Relaxed crystal structures

NaCd2SbTe (P3m1), relaxed in r2SCAN:
{"group": "P3m1", "cell": {"a": 4.713, "c": 7.901}, "sites": [["Na", "1a", 0, 0, 0], ["Cd", "1b", "1/3", "2/3", 0.6081], ["Cd", "1c", "2/3", "1/3", 0.3221], ["Sb", "1b", "1/3", "2/3", 0.2479], ["Te", "1c", "2/3", "1/3", 0.7561]]}

Cs2SnSb2 (Ibam), relaxed in r2SCAN:
{"group": "Ibam", "cell": {"a": 8.156, "b": 15.678, "c": 7.523}, "sites": [["Cs", "8j", 0.1708, 0.3582, 0], ["Sn", "4a", 0, 0, 0.25], ["Sb", "8j", 0.1743, 0.1024, 0]]}

LiCd2SbTe (R3m), relaxed in r2SCAN:
{"group": "R3m", "cell": {"a": 4.719, "c": 24.014}, "sites": [["Li", "3a", 0, 0, 0.876], ["Cd", "3a", 0, 0, 0.1081], ["Cd", "3a", 0, 0, 0.3242], ["Sb", "3a", 0, 0, -0.0071], ["Te", "3a", 0, 0, 0.4957]]}

LiCd2SbTe (R3m), relaxed in r2SCAN:
{"group": "R3m", "cell": {"a": 4.707, "c": 23.633}, "sites": [["Li", "3a", 0, 0, 0.874], ["Cd", "3a", 0, 0, 0.1055], ["Cd", "3a", 0, 0, 0.6359], ["Sb", "3a", 0, 0, -0.0099], ["Te", "3a", 0, 0, 0.4945]]}

LiCd2SbTe (P-4m2), relaxed in r2SCAN:
{"group": "P-4m2", "cell": {"a": 4.625, "c": 6.747}, "sites": [["Li", "1b", 0.5, 0.5, 0], ["Cd", "2g", 0, 0.5, 0.2542], ["Sb", "1a", 0, 0, 0], ["Te", "1c", 0.5, 0.5, 0.5]]}

NaCd2SbTe (P-3m1), relaxed in r2SCAN:
{"group": "P-3m1", "cell": {"a": 4.712, "c": 15.788}, "sites": [["Na", "1a", 0, 0, 0], ["Na", "1b", 0, 0, 0.5], ["Sb", "2d", "1/3", "2/3", 0.1235], ["Cd", "2d", "1/3", "2/3", 0.3038], ["Cd", "2d", "1/3", "2/3", 0.8388], ["Te", "2d", "1/3", "2/3", 0.6222]]}
